Relaxed structures from a DFT study of S at the coincidence interface of Ir(111) with TiN(001)

They can include metastable forms and reference structures, such as a clean host or a free molecule. Learned potentials proposed many of the starting structures, and made any amorphous part.

A periodic cell (Ir95N44STi44), relaxed in r2SCAN with the first 38 atoms held:
184
Lattice="-2.7187 9.4178 0 -10.8748 0 0 0.2571 1.3973 22.3014" pbc="T T T"
N -5.937 3.401 18.472
N -7.629 5.966 18.516
N -6.96 10.257 18.512
N -11.836 6.86 18.606
N -2.69 9.404 18.612
N -8.371 1.734 18.723
N -9.361 8.602 18.7
Ti -6.284 1.342 18.767
Ti -10.405 1.964 18.813
N -1.811 2.458 18.809
Ti -3.92 2.897 18.772
Ti -7.946 3.894 18.773
N -10.057 4.355 18.791
Ti -1.383 4.905 18.84
N -3.48 5.051 18.765
Ti -5.589 5.459 18.767
Ti -9.641 6.406 18.839
Ti -3.129 7.415 18.84
N -5.197 7.61 18.753
Ti -7.311 8.134 18.844
Ti -11.398 8.884 18.81
Ti -4.929 9.83 18.854
Ir -3.888 4.589 20.838
Ir -7.953 2.192 20.867
Ir -2.466 2.212 20.887
Ir -9.377 4.56 20.905
Ir -5.247 6.966 20.889
Ir -9.305 9.245 20.907
Ir -5.199 2.216 21.119
Ir -6.604 4.586 21.119
Ir -7.972 6.931 21.127
Ir -6.56 9.273 21.144
Ir -10.712 6.916 21.18
Ir -2.5 6.92 21.243
Ir -12.048 9.262 21.243
Ir -3.856 9.263 21.194
Ir -10.679 2.202 21.27
Ir -1.155 4.558 21.277
Ir -9.612 9.416 0.936
Ir -8.26 2.357 0.951
Ir -5.503 2.385 0.98
Ir -2.81 2.364 1.039
Ir -9.61 4.715 1.038
Ir -6.863 4.728 0.993
Ir -4.175 4.732 1.016
Ir -8.242 7.073 1.014
Ir -5.511 7.099 1.039
Ir -6.864 9.467 1.004
Ir -10.932 2.379 1.123
Ir -1.421 4.711 1.147
Ir -10.948 7.096 1.092
Ir -2.785 7.06 1.13
Ir -12.298 9.449 1.101
Ir -4.154 9.429 1.092
Ir -6.873 1.585 3.206
Ir -4.18 1.589 3.236
Ir -8.221 3.938 3.221
Ir -5.531 3.936 3.219
Ir -6.881 6.296 3.216
Ir -8.238 8.658 3.208
Ir -5.535 8.65 3.25
Ir -9.562 1.597 3.292
Ir -1.437 1.582 3.258
Ir -10.919 3.945 3.305
Ir -2.811 3.93 3.265
Ir -12.279 6.303 3.303
Ir -9.574 6.306 3.265
Ir -4.177 6.285 3.256
Ir -10.928 8.667 3.277
Ir -2.779 8.651 3.271
Ir -2.807 0.798 5.43
Ir -1.435 3.161 5.448
Ir -2.796 5.503 5.433
Ir -4.152 7.86 5.427
Ir -10.932 0.809 5.464
Ir -8.22 0.811 5.528
Ir -5.55 0.818 5.481
Ir -6.897 3.148 5.503
Ir -9.57 3.162 5.511
Ir -4.184 3.155 5.451
Ir -10.928 5.523 5.516
Ir -8.233 5.502 5.502
Ir -5.538 5.508 5.452
Ir -12.29 7.873 5.48
Ir -9.59 7.871 5.514
Ir -6.902 7.872 5.457
Ir -10.985 2.37 7.624
Ir -2.793 2.373 7.605
Ir -4.154 4.725 7.614
Ir -1.436 4.737 7.641
Ir -5.521 7.097 7.613
Ir -2.788 7.072 7.618
Ir -4.134 9.418 7.616
Ir -6.885 9.461 7.626
Ir -5.546 2.373 7.718
Ir -9.585 4.745 7.738
Ir -6.887 4.717 7.726
Ir -8.243 7.068 7.725
Ir -12.32 9.413 7.693
Ir -10.94 7.101 7.798
Ir -9.603 9.424 7.788
Ir -8.267 2.339 7.941
Ir -4.069 1.582 9.849
Ir -1.45 1.554 9.811
Ir -2.739 3.93 9.828
Ir -5.408 3.983 9.847
Ir -4.142 6.31 9.824
Ir -2.848 8.637 9.838
Ir -5.512 8.662 9.829
Ir -10.978 3.907 9.882
Ir -12.364 6.279 9.86
Ir -6.808 6.346 9.851
Ir -8.189 8.646 9.908
S -9.389 2.227 9.952
Ir -11.01 8.629 10.145
Ir -6.695 1.56 10.234
Ir -9.583 6.332 10.233
Ir -8.029 4.042 10.354
Ti -1.734 2.65 12.124
Ti -3.434 5.115 12.103
Ti -5.147 7.557 12.125
N -6.324 1.282 12.334
Ti -8.484 1.672 12.315
Ti -5.852 3.365 12.307
Ti -10.21 4.271 12.344
Ti -7.627 6.001 12.318
Ti -11.924 6.888 12.291
Ti -9.372 8.554 12.256
N -11.504 8.997 12.287
Ti -2.822 9.484 12.287
Ti -6.805 10.089 12.265
N -8.063 3.855 12.424
N -9.755 6.4 12.367
N -10.539 2.14 12.529
N -7.236 8.057 12.522
N -4.817 9.811 12.542
N -3.817 3.008 12.555
N -1.381 4.699 12.597
N -5.523 5.521 12.563
N -3.095 7.23 12.569
Ti -6.301 1.261 14.426
N -8.408 1.7 14.444
N -5.919 3.398 14.438
Ti -8.058 3.853 14.449
N -9.391 8.55 14.43
N -6.909 10.247 14.438
Ti -10.546 2.128 14.533
Ti -3.76 2.939 14.471
N -10.145 4.28 14.521
Ti -1.365 4.743 14.54
Ti -5.51 5.519 14.488
N -7.656 5.969 14.454
Ti -9.768 6.421 14.476
N -11.864 6.844 14.469
Ti -3.094 7.297 14.501
Ti -7.272 8.107 14.478
Ti -11.498 8.966 14.482
N -2.718 9.401 14.47
Ti -4.806 9.818 14.506
N -1.732 2.545 14.58
N -3.449 5.114 14.591
N -5.172 7.673 14.55
Ti -5.926 3.381 16.541
N -6.309 1.27 16.564
Ti -8.399 1.686 16.568
N -3.818 2.975 16.635
N -8.037 3.835 16.577
N -5.539 5.547 16.634
Ti -7.666 6.026 16.578
N -9.746 6.426 16.609
Ti -11.829 6.884 16.609
N -7.28 8.111 16.634
Ti -9.377 8.582 16.566
N -11.471 8.988 16.614
Ti -2.724 9.414 16.615
Ti -6.91 10.2 16.579
N -10.508 2.139 16.694
Ti -1.723 2.555 16.745
Ti -10.137 4.254 16.674
N -1.349 4.681 16.722
Ti -3.442 5.123 16.693
N -3.093 7.254 16.683
Ti -5.186 7.663 16.664
N -4.823 9.81 16.673

A periodic cell (Ir95N44STi44), relaxed in r2SCAN with the first 38 atoms held:
184
Lattice="-2.7187 9.4178 0 -10.8748 0 0 0.2571 1.3973 22.3014" pbc="T T T"
N -5.937 3.401 18.472
N -7.629 5.966 18.516
N -6.96 10.257 18.512
N -11.836 6.86 18.606
N -2.69 9.404 18.612
N -8.371 1.734 18.723
N -9.361 8.602 18.7
Ti -6.284 1.342 18.767
Ti -10.405 1.964 18.813
N -1.811 2.458 18.809
Ti -3.92 2.897 18.772
Ti -7.946 3.894 18.773
N -10.057 4.355 18.791
Ti -1.383 4.905 18.84
N -3.48 5.051 18.765
Ti -5.589 5.459 18.767
Ti -9.641 6.406 18.839
Ti -3.129 7.415 18.84
N -5.197 7.61 18.753
Ti -7.311 8.134 18.844
Ti -11.398 8.884 18.81
Ti -4.929 9.83 18.854
Ir -3.888 4.589 20.838
Ir -7.953 2.192 20.867
Ir -2.466 2.212 20.887
Ir -9.377 4.56 20.905
Ir -5.247 6.966 20.889
Ir -9.305 9.245 20.907
Ir -5.199 2.216 21.119
Ir -6.604 4.586 21.119
Ir -7.972 6.931 21.127
Ir -6.56 9.273 21.144
Ir -10.712 6.916 21.18
Ir -2.5 6.92 21.243
Ir -12.048 9.262 21.243
Ir -3.856 9.263 21.194
Ir -10.679 2.202 21.27
Ir -1.155 4.558 21.277
Ir -8.267 2.351 0.949
Ir -9.62 9.417 0.934
Ir -5.509 2.382 0.978
Ir -2.812 2.359 1.038
Ir -9.617 4.71 1.034
Ir -6.867 4.726 0.991
Ir -4.178 4.73 1.012
Ir -8.251 7.071 1.01
Ir -5.515 7.096 1.041
Ir -6.87 9.464 1.006
Ir -10.94 2.372 1.127
Ir -1.426 4.709 1.14
Ir -10.956 7.094 1.09
Ir -2.786 7.061 1.135
Ir -12.307 9.447 1.113
Ir -4.157 9.427 1.095
Ir -6.884 1.591 3.215
Ir -4.186 1.584 3.232
Ir -8.231 3.936 3.212
Ir -5.535 3.937 3.213
Ir -6.89 6.294 3.214
Ir -5.544 8.646 3.249
Ir -8.246 8.651 3.196
Ir -9.571 1.594 3.293
Ir -1.445 1.581 3.267
Ir -10.926 3.942 3.312
Ir -2.822 3.927 3.259
Ir -12.291 6.288 3.298
Ir -9.586 6.296 3.259
Ir -4.185 6.282 3.259
Ir -2.792 8.642 3.285
Ir -10.932 8.651 3.287
Ir -2.811 0.798 5.431
Ir -4.182 3.151 5.446
Ir -2.796 5.502 5.443
Ir -4.156 7.857 5.435
Ir -10.938 0.809 5.468
Ir -8.229 0.803 5.519
Ir -5.55 0.798 5.463
Ir -6.899 3.145 5.466
Ir -9.575 3.159 5.526
Ir -1.437 3.16 5.46
Ir -10.934 5.517 5.533
Ir -8.248 5.498 5.496
Ir -5.552 5.505 5.452
Ir -12.296 7.87 5.5
Ir -9.603 7.86 5.502
Ir -6.913 7.864 5.452
Ir -2.803 2.365 7.617
Ir -4.191 4.73 7.617
Ir -5.541 7.094 7.59
Ir -2.809 7.067 7.632
Ir -6.906 9.432 7.622
Ir -4.167 9.432 7.611
Ir -10.954 2.382 7.656
Ir -5.543 2.371 7.66
Ir -6.895 4.712 7.688
Ir -1.444 4.723 7.652
Ir -8.246 7.061 7.705
Ir -12.311 9.433 7.696
Ir -8.215 2.376 7.838
Ir -9.544 4.749 7.843
Ir -10.938 7.084 7.822
Ir -9.602 9.426 7.752
Ir -4.153 1.584 9.831
Ir -1.425 1.59 9.84
Ir -5.48 3.885 9.823
Ir -2.797 3.931 9.844
Ir -4.164 6.25 9.819
Ir -2.863 8.644 9.835
Ir -5.547 8.729 9.816
Ir -9.666 1.516 9.901
Ir -11.018 3.899 9.869
Ir -1.547 6.269 9.87
Ir -8.264 8.635 9.887
Ir -6.829 1.546 10.195
Ir -11.046 8.625 10.191
Ir -8.286 3.846 10.264
Ir -9.707 6.249 10.263
S -6.366 6.68 10.29
Ti -1.734 2.675 12.14
Ti -3.429 5.116 12.124
Ti -6.805 10.112 12.241
N -6.33 1.286 12.323
Ti -8.477 1.719 12.277
Ti -5.862 3.358 12.278
Ti -10.185 4.268 12.287
Ti -7.599 5.992 12.322
Ti -11.935 6.88 12.317
Ti -5.117 7.591 12.262
Ti -9.362 8.544 12.265
N -11.471 8.961 12.34
Ti -2.786 9.554 12.255
N -8.046 3.86 12.364
N -9.735 6.398 12.37
N -7.267 8.089 12.532
N -4.799 9.835 12.542
N -10.556 2.204 12.57
N -3.809 3.001 12.558
N -1.374 4.71 12.601
N -5.507 5.472 12.581
N -3.073 7.229 12.576
Ti -6.308 1.268 14.437
N -5.92 3.39 14.44
Ti -8.059 3.848 14.446
N -7.655 5.964 14.428
N -9.387 8.552 14.442
N -6.905 10.249 14.436
N -8.409 1.707 14.45
Ti -10.528 2.124 14.54
Ti -3.768 2.933 14.472
N -10.132 4.288 14.527
Ti -1.357 4.732 14.545
Ti -5.488 5.494 14.492
Ti -9.764 6.415 14.455
N -11.855 6.842 14.477
Ti -3.074 7.304 14.516
N -5.166 7.677 14.522
Ti -7.276 8.123 14.472
Ti -11.493 8.974 14.483
N -2.709 9.415 14.469
Ti -4.798 9.836 14.501
N -1.73 2.552 14.588
N -3.442 5.111 14.591
Ti -5.929 3.384 16.542
N -6.307 1.271 16.57
Ti -8.391 1.693 16.58
N -3.816 2.975 16.639
N -8.035 3.836 16.576
N -5.54 5.546 16.632
Ti -7.66 6.022 16.572
N -9.741 6.425 16.605
Ti -11.825 6.88 16.612
N -7.279 8.112 16.63
Ti -9.372 8.583 16.573
N -11.466 8.989 16.614
Ti -2.726 9.406 16.623
Ti -6.911 10.203 16.581
N -10.506 2.147 16.701
Ti -1.721 2.557 16.747
Ti -10.131 4.256 16.686
N -1.344 4.681 16.723
Ti -3.441 5.125 16.695
N -3.09 7.256 16.683
Ti -5.182 7.666 16.651
N -4.82 9.811 16.672

A periodic cell (Ir95N44STi44), relaxed in r2SCAN with the first 38 atoms held:
184
Lattice="-2.7187 9.4178 0 -10.8748 0 0 0.2571 1.3973 22.3014" pbc="T T T"
N -5.937 3.401 18.472
N -7.629 5.966 18.516
N -6.96 10.257 18.512
N -11.836 6.86 18.606
N -2.69 9.404 18.612
N -8.371 1.734 18.723
N -9.361 8.602 18.7
Ti -6.284 1.342 18.767
Ti -10.405 1.964 18.813
N -1.811 2.458 18.809
Ti -3.92 2.897 18.772
Ti -7.946 3.894 18.773
N -10.057 4.355 18.791
Ti -1.383 4.905 18.84
N -3.48 5.051 18.765
Ti -5.589 5.459 18.767
Ti -9.641 6.406 18.839
Ti -3.129 7.415 18.84
N -5.197 7.61 18.753
Ti -7.311 8.134 18.844
Ti -11.398 8.884 18.81
Ti -4.929 9.83 18.854
Ir -3.888 4.589 20.838
Ir -7.953 2.192 20.867
Ir -2.466 2.212 20.887
Ir -9.377 4.56 20.905
Ir -5.247 6.966 20.889
Ir -9.305 9.245 20.907
Ir -5.199 2.216 21.119
Ir -6.604 4.586 21.119
Ir -7.972 6.931 21.127
Ir -6.56 9.273 21.144
Ir -10.712 6.916 21.18
Ir -2.5 6.92 21.243
Ir -12.048 9.262 21.243
Ir -3.856 9.263 21.194
Ir -10.679 2.202 21.27
Ir -1.155 4.558 21.277
Ir -9.619 9.41 0.935
Ir -8.267 2.349 0.95
Ir -5.511 2.38 0.982
Ir -2.814 2.359 1.044
Ir -9.619 4.71 1.042
Ir -6.869 4.722 0.994
Ir -4.179 4.727 1.009
Ir -8.252 7.072 1.018
Ir -5.517 7.092 1.042
Ir -6.872 9.462 1.006
Ir -10.94 2.371 1.129
Ir -1.43 4.706 1.147
Ir -10.954 7.088 1.093
Ir -2.785 7.057 1.136
Ir -12.308 9.443 1.111
Ir -4.161 9.425 1.093
Ir -6.884 1.578 3.209
Ir -4.187 1.58 3.239
Ir -8.229 3.926 3.221
Ir -5.538 3.928 3.216
Ir -6.89 6.287 3.212
Ir -8.25 8.652 3.212
Ir -9.57 1.587 3.301
Ir -1.446 1.574 3.269
Ir -10.925 3.936 3.315
Ir -2.823 3.922 3.266
Ir -12.298 6.285 3.305
Ir -9.581 6.289 3.279
Ir -4.187 6.278 3.256
Ir -5.545 8.641 3.25
Ir -2.789 8.643 3.283
Ir -10.939 8.652 3.281
Ir -2.816 0.794 5.438
Ir -5.55 5.498 5.447
Ir -2.796 5.499 5.445
Ir -6.912 7.858 5.45
Ir -4.163 7.851 5.431
Ir -10.942 0.802 5.474
Ir -8.22 0.802 5.536
Ir -5.551 0.818 5.489
Ir -6.892 3.146 5.503
Ir -9.576 3.157 5.532
Ir -4.181 3.15 5.454
Ir -1.435 3.154 5.462
Ir -10.938 5.516 5.531
Ir -8.253 5.498 5.487
Ir -12.295 7.872 5.503
Ir -9.603 7.867 5.514
Ir -2.8 2.359 7.623
Ir -4.154 4.758 7.601
Ir -5.537 7.064 7.624
Ir -2.801 7.07 7.625
Ir -6.89 9.424 7.61
Ir -4.167 9.412 7.61
Ir -10.958 2.367 7.664
Ir -6.915 4.741 7.682
Ir -1.438 4.722 7.651
Ir -8.255 7.06 7.694
Ir -12.313 9.434 7.708
Ir -8.213 2.39 7.837
Ir -5.536 2.441 7.764
Ir -9.577 4.728 7.838
Ir -10.948 7.095 7.812
Ir -9.599 9.438 7.791
Ir -4.085 1.439 9.836
Ir -1.418 1.546 9.842
Ir -2.798 3.928 9.848
Ir -4.176 6.318 9.829
Ir -5.556 8.571 9.82
Ir -9.654 1.514 9.906
S -5.139 3.461 9.915
Ir -11.042 3.875 9.884
Ir -1.549 6.242 9.87
Ir -6.891 6.295 9.851
Ir -8.226 8.588 9.92
Ir -2.885 8.616 9.858
Ir -6.864 1.459 10.224
Ir -11.076 8.593 10.193
Ir -8.326 3.876 10.272
Ir -9.66 6.249 10.254
Ti -1.741 2.675 12.143
Ti -5.131 7.563 12.142
Ti -3.387 5.149 12.175
N -6.344 1.293 12.327
Ti -8.483 1.727 12.283
Ti -10.201 4.255 12.306
Ti -7.637 5.979 12.278
Ti -11.901 6.873 12.303
Ti -9.377 8.568 12.267
N -11.477 8.961 12.342
Ti -2.792 9.544 12.261
Ti -6.799 10.088 12.283
Ti -5.914 3.402 12.378
N -8.045 3.854 12.364
N -9.745 6.405 12.38
N -3.816 3.028 12.547
N -5.524 5.474 12.477
N -7.23 8.068 12.512
N -4.809 9.818 12.537
N -10.563 2.199 12.573
N -1.364 4.71 12.601
N -3.074 7.24 12.573
Ti -6.31 1.262 14.427
N -5.925 3.398 14.422
N -7.648 5.969 14.439
N -9.386 8.553 14.438
N -6.91 10.251 14.433
N -8.413 1.707 14.459
Ti -10.538 2.125 14.544
Ti -3.766 2.941 14.457
Ti -8.066 3.854 14.456
N -10.135 4.287 14.528
Ti -5.515 5.552 14.473
Ti -9.759 6.416 14.469
N -11.856 6.845 14.475
Ti -3.085 7.303 14.5
N -5.168 7.67 14.527
Ti -7.274 8.099 14.468
Ti -11.498 8.967 14.486
N -2.712 9.415 14.471
Ti -4.801 9.823 14.504
N -1.735 2.55 14.583
Ti -1.357 4.745 14.553
N -3.446 5.124 14.565
Ti -5.921 3.401 16.521
N -6.31 1.269 16.567
Ti -8.389 1.689 16.583
N -3.817 2.981 16.632
N -8.037 3.838 16.578
N -5.541 5.545 16.615
Ti -7.663 6.024 16.574
N -9.744 6.426 16.609
Ti -11.829 6.881 16.612
N -7.278 8.112 16.629
Ti -9.371 8.58 16.57
N -11.468 8.991 16.616
Ti -2.731 9.407 16.624
Ti -6.915 10.205 16.575
N -10.508 2.146 16.7
Ti -1.729 2.56 16.743
Ti -10.134 4.258 16.684
N -1.346 4.682 16.722
Ti -3.446 5.124 16.681
N -3.093 7.257 16.681
Ti -5.187 7.662 16.655
N -4.823 9.81 16.67

A periodic cell (Ir95N44STi44), relaxed in r2SCAN with the first 38 atoms held:
184
Lattice="-2.7187 9.4178 0 -10.8748 0 0 0.2571 1.3973 22.3014" pbc="T T T"
N -5.937 3.401 18.472
N -7.629 5.966 18.516
N -6.96 10.257 18.512
N -11.836 6.86 18.606
N -2.69 9.404 18.612
N -8.371 1.734 18.723
N -9.361 8.602 18.7
Ti -6.284 1.342 18.767
Ti -10.405 1.964 18.813
N -1.811 2.458 18.809
Ti -3.92 2.897 18.772
Ti -7.946 3.894 18.773
N -10.057 4.355 18.791
Ti -1.383 4.905 18.84
N -3.48 5.051 18.765
Ti -5.589 5.459 18.767
Ti -9.641 6.406 18.839
Ti -3.129 7.415 18.84
N -5.197 7.61 18.753
Ti -7.311 8.134 18.844
Ti -11.398 8.884 18.81
Ti -4.929 9.83 18.854
Ir -3.888 4.589 20.838
Ir -7.953 2.192 20.867
Ir -2.466 2.212 20.887
Ir -9.377 4.56 20.905
Ir -5.247 6.966 20.889
Ir -9.305 9.245 20.907
Ir -5.199 2.216 21.119
Ir -6.604 4.586 21.119
Ir -7.972 6.931 21.127
Ir -6.56 9.273 21.144
Ir -10.712 6.916 21.18
Ir -2.5 6.92 21.243
Ir -12.048 9.262 21.243
Ir -3.856 9.263 21.194
Ir -10.679 2.202 21.27
Ir -1.155 4.558 21.277
Ir -9.628 9.41 0.929
Ir -8.277 2.354 0.952
Ir -5.518 2.379 0.982
Ir -2.819 2.356 1.043
Ir -9.625 4.707 1.036
Ir -6.877 4.725 0.996
Ir -4.187 4.727 1.008
Ir -8.261 7.068 1.014
Ir -5.525 7.093 1.043
Ir -6.88 9.46 1.009
Ir -10.951 2.369 1.139
Ir -1.436 4.705 1.144
Ir -10.964 7.089 1.095
Ir -2.796 7.057 1.133
Ir -12.317 9.446 1.113
Ir -4.168 9.425 1.097
Ir -6.897 1.577 3.199
Ir -4.203 1.582 3.236
Ir -8.245 3.929 3.219
Ir -5.55 3.929 3.214
Ir -6.904 6.291 3.219
Ir -8.265 8.651 3.205
Ir -9.579 1.583 3.315
Ir -1.461 1.576 3.269
Ir -10.941 3.94 3.315
Ir -2.837 3.927 3.262
Ir -12.306 6.286 3.303
Ir -9.6 6.297 3.268
Ir -4.199 6.279 3.26
Ir -10.952 8.648 3.283
Ir -5.56 8.642 3.256
Ir -2.8 8.639 3.284
Ir -2.831 0.792 5.437
Ir -4.201 3.146 5.45
Ir -2.813 5.501 5.444
Ir -4.179 7.854 5.434
Ir -8.252 0.798 5.518
Ir -5.569 0.802 5.473
Ir -0.092 0.804 5.479
Ir -6.917 3.143 5.479
Ir -9.598 3.157 5.529
Ir -1.453 3.157 5.463
Ir -10.952 5.516 5.537
Ir -8.267 5.498 5.491
Ir -5.57 5.5 5.453
Ir -12.316 7.87 5.512
Ir -9.616 7.856 5.531
Ir -6.927 7.866 5.45
Ir -2.821 2.362 7.614
Ir -4.189 4.727 7.611
Ir -5.554 7.081 7.608
Ir -2.834 7.067 7.637
Ir -4.19 9.412 7.612
Ir -6.928 9.473 7.646
Ir -10.978 2.375 7.662
Ir -5.567 2.364 7.698
Ir -6.911 4.695 7.678
Ir -1.467 4.726 7.656
Ir -8.283 7.079 7.74
Ir -12.341 9.426 7.736
Ir -8.238 2.367 7.841
Ir -9.599 4.735 7.819
Ir -10.967 7.106 7.838
Ir -9.66 9.452 7.772
S -7.872 8.293 9.71
Ir -1.476 1.561 9.831
Ir -2.818 3.934 9.849
Ir -4.201 6.266 9.832
Ir -5.568 8.638 9.834
Ir -9.689 1.537 9.919
Ir -4.149 1.653 9.863
Ir -11.056 3.871 9.871
Ir -5.505 3.922 9.857
Ir -6.856 6.216 9.882
Ir -1.572 6.258 9.866
Ir -2.927 8.628 9.861
Ir -6.853 1.533 10.148
Ir -8.3 3.878 10.246
Ir -11.142 8.623 10.221
Ir -9.743 6.2 10.308
Ti -1.72 2.678 12.134
Ti -3.421 5.136 12.125
Ti -5.112 7.586 12.155
N -6.287 1.244 12.265
Ti -8.452 1.717 12.265
Ti -5.828 3.315 12.273
Ti -10.185 4.237 12.307
Ti -7.612 5.962 12.312
Ti -11.897 6.859 12.303
Ti -9.321 8.569 12.251
N -11.463 8.954 12.338
Ti -2.788 9.547 12.281
Ti -6.77 10.165 12.296
N -8.03 3.844 12.369
N -9.721 6.401 12.387
N -7.268 8.104 12.484
N -4.775 9.836 12.549
N -10.546 2.193 12.561
N -3.792 3.004 12.562
N -1.357 4.712 12.602
N -5.495 5.543 12.563
N -3.069 7.226 12.574
Ti -6.297 1.263 14.432
N -8.394 1.699 14.44
N -5.912 3.395 14.427
N -7.634 5.963 14.443
Ti -9.752 6.418 14.448
N -9.38 8.551 14.405
N -6.893 10.254 14.435
Ti -10.514 2.117 14.544
Ti -3.75 2.948 14.484
Ti -8.046 3.847 14.458
N -10.122 4.284 14.523
Ti -1.348 4.737 14.548
Ti -5.511 5.497 14.474
N -11.849 6.842 14.475
Ti -3.083 7.308 14.502
N -5.164 7.683 14.531
Ti -7.233 8.094 14.458
Ti -11.486 8.966 14.454
N -2.698 9.411 14.471
Ti -4.793 9.846 14.51
N -1.721 2.554 14.592
N -3.435 5.112 14.59
Ti -5.923 3.373 16.537
N -6.302 1.269 16.567
Ti -8.382 1.691 16.574
N -3.814 2.979 16.637
N -8.031 3.831 16.578
N -5.532 5.55 16.632
Ti -7.661 6.031 16.571
N -9.738 6.427 16.6
Ti -11.816 6.877 16.613
N -7.28 8.114 16.622
Ti -9.362 8.591 16.556
N -11.461 8.988 16.602
Ti -2.725 9.409 16.622
Ti -6.915 10.194 16.569
N -10.501 2.145 16.7
Ti -1.717 2.564 16.748
Ti -10.127 4.25 16.682
N -1.341 4.683 16.722
Ti -3.442 5.134 16.691
N -3.088 7.256 16.68
Ti -5.179 7.663 16.658
N -4.814 9.808 16.673

A periodic cell (Ir95N44STi44), relaxed in r2SCAN with the first 38 atoms held:
184
Lattice="-2.7187 9.4178 0 -10.8748 0 0 0.2571 1.3973 22.3014" pbc="T T T"
N -5.937 3.401 18.472
N -7.629 5.966 18.516
N -6.96 10.257 18.512
N -11.836 6.86 18.606
N -2.69 9.404 18.612
N -8.371 1.734 18.723
N -9.361 8.602 18.7
Ti -6.284 1.342 18.767
Ti -10.405 1.964 18.813
N -1.811 2.458 18.809
Ti -3.92 2.897 18.772
Ti -7.946 3.894 18.773
N -10.057 4.355 18.791
Ti -1.383 4.905 18.84
N -3.48 5.051 18.765
Ti -5.589 5.459 18.767
Ti -9.641 6.406 18.839
Ti -3.129 7.415 18.84
N -5.197 7.61 18.753
Ti -7.311 8.134 18.844
Ti -11.398 8.884 18.81
Ti -4.929 9.83 18.854
Ir -3.888 4.589 20.838
Ir -7.953 2.192 20.867
Ir -2.466 2.212 20.887
Ir -9.377 4.56 20.905
Ir -5.247 6.966 20.889
Ir -9.305 9.245 20.907
Ir -5.199 2.216 21.119
Ir -6.604 4.586 21.119
Ir -7.972 6.931 21.127
Ir -6.56 9.273 21.144
Ir -10.712 6.916 21.18
Ir -2.5 6.92 21.243
Ir -12.048 9.262 21.243
Ir -3.856 9.263 21.194
Ir -10.679 2.202 21.27
Ir -1.155 4.558 21.277
Ir -8.266 2.353 0.948
Ir -9.615 9.414 0.937
Ir -5.508 2.384 0.981
Ir -2.812 2.358 1.041
Ir -9.615 4.713 1.04
Ir -6.866 4.727 0.992
Ir -4.177 4.731 1.009
Ir -8.248 7.072 1.012
Ir -5.516 7.099 1.044
Ir -6.872 9.461 1.013
Ir -10.938 2.375 1.126
Ir -1.425 4.709 1.139
Ir -10.952 7.092 1.088
Ir -2.786 7.061 1.132
Ir -12.305 9.45 1.106
Ir -4.16 9.43 1.095
Ir -6.883 1.585 3.206
Ir -4.184 1.586 3.234
Ir -8.229 3.935 3.22
Ir -5.534 3.933 3.214
Ir -6.885 6.291 3.216
Ir -8.255 8.649 3.215
Ir -9.569 1.593 3.293
Ir -1.441 1.59 3.274
Ir -10.924 3.947 3.311
Ir -2.819 3.93 3.258
Ir -12.29 6.292 3.299
Ir -9.585 6.298 3.263
Ir -4.18 6.281 3.256
Ir -5.535 8.643 3.258
Ir -2.785 8.646 3.277
Ir -10.943 8.657 3.275
Ir -2.812 0.796 5.427
Ir -4.177 3.153 5.449
Ir -2.785 5.506 5.444
Ir -4.165 7.853 5.433
Ir -10.937 0.8 5.47
Ir -8.224 0.802 5.523
Ir -5.55 0.812 5.464
Ir -9.576 3.16 5.521
Ir -6.896 3.154 5.479
Ir -1.435 3.157 5.463
Ir -10.934 5.524 5.54
Ir -8.25 5.505 5.494
Ir -5.546 5.508 5.451
Ir -12.293 7.869 5.508
Ir -9.594 7.869 5.501
Ir -6.917 7.873 5.451
Ir -10.953 2.369 7.643
Ir -2.803 2.368 7.622
Ir -4.148 4.737 7.614
Ir -5.539 7.095 7.608
Ir -2.801 7.071 7.626
Ir -4.168 9.421 7.604
Ir -6.903 9.457 7.618
Ir -5.53 2.387 7.675
Ir -6.893 4.717 7.688
Ir -1.429 4.731 7.656
Ir -8.259 7.074 7.713
Ir -12.309 9.416 7.712
Ir -8.209 2.375 7.809
Ir -9.581 4.754 7.832
Ir -10.959 7.089 7.815
Ir -9.61 9.428 7.79
Ir -4.141 1.569 9.83
Ir -1.427 1.564 9.836
Ir -5.488 3.936 9.838
Ir -4.278 6.357 9.813
Ir -5.567 8.641 9.809
Ir -2.858 8.679 9.844
Ir -9.648 1.548 9.903
Ir -2.746 3.849 9.854
Ir -10.948 3.856 9.868
Ir -6.877 6.303 9.865
Ir -8.237 8.641 9.906
Ir -11.008 8.692 10.15
Ir -6.802 1.569 10.195
Ir -8.232 3.913 10.24
Ir -9.649 6.271 10.23
S -2.149 5.968 10.357
Ti -5.139 7.591 12.143
Ti -1.722 2.644 12.16
N -6.326 1.283 12.319
Ti -8.464 1.72 12.279
Ti -5.856 3.338 12.279
Ti -10.186 4.256 12.284
Ti -3.449 5.118 12.254
Ti -7.607 5.974 12.303
Ti -11.909 6.851 12.32
Ti -9.366 8.53 12.258
N -11.455 8.932 12.311
Ti -2.79 9.523 12.282
Ti -6.809 10.1 12.253
N -8.045 3.84 12.371
N -9.749 6.4 12.352
N -7.227 8.055 12.521
N -4.8 9.827 12.546
N -10.548 2.181 12.569
N -3.814 2.994 12.555
N -1.327 4.673 12.619
N -5.528 5.532 12.553
N -3.102 7.291 12.594
Ti -6.306 1.262 14.437
N -8.403 1.697 14.449
N -5.922 3.398 14.431
N -7.65 5.963 14.447
N -9.382 8.546 14.435
N -6.907 10.244 14.434
Ti -10.519 2.118 14.543
Ti -3.768 2.936 14.474
Ti -8.054 3.844 14.461
N -10.123 4.28 14.533
Ti -5.522 5.516 14.486
Ti -9.755 6.408 14.462
N -11.851 6.847 14.452
Ti -3.088 7.322 14.502
Ti -7.27 8.11 14.47
Ti -11.483 8.969 14.468
N -2.705 9.413 14.476
Ti -4.806 9.836 14.508
N -1.729 2.548 14.585
Ti -1.347 4.709 14.551
N -3.444 5.112 14.559
N -5.169 7.681 14.554
Ti -5.921 3.379 16.539
N -6.306 1.269 16.569
Ti -8.388 1.694 16.579
N -3.818 2.975 16.634
N -8.035 3.833 16.581
N -5.538 5.548 16.631
Ti -7.661 6.023 16.575
N -9.743 6.423 16.605
Ti -11.821 6.871 16.608
N -7.278 8.11 16.633
Ti -9.374 8.583 16.568
N -11.465 8.985 16.609
Ti -2.723 9.406 16.624
Ti -6.915 10.202 16.579
N -10.505 2.143 16.702
Ti -1.721 2.557 16.746
Ti -10.13 4.252 16.686
N -1.341 4.682 16.72
Ti -3.446 5.129 16.683
N -3.09 7.255 16.681
Ti -5.185 7.667 16.661
N -4.819 9.81 16.675
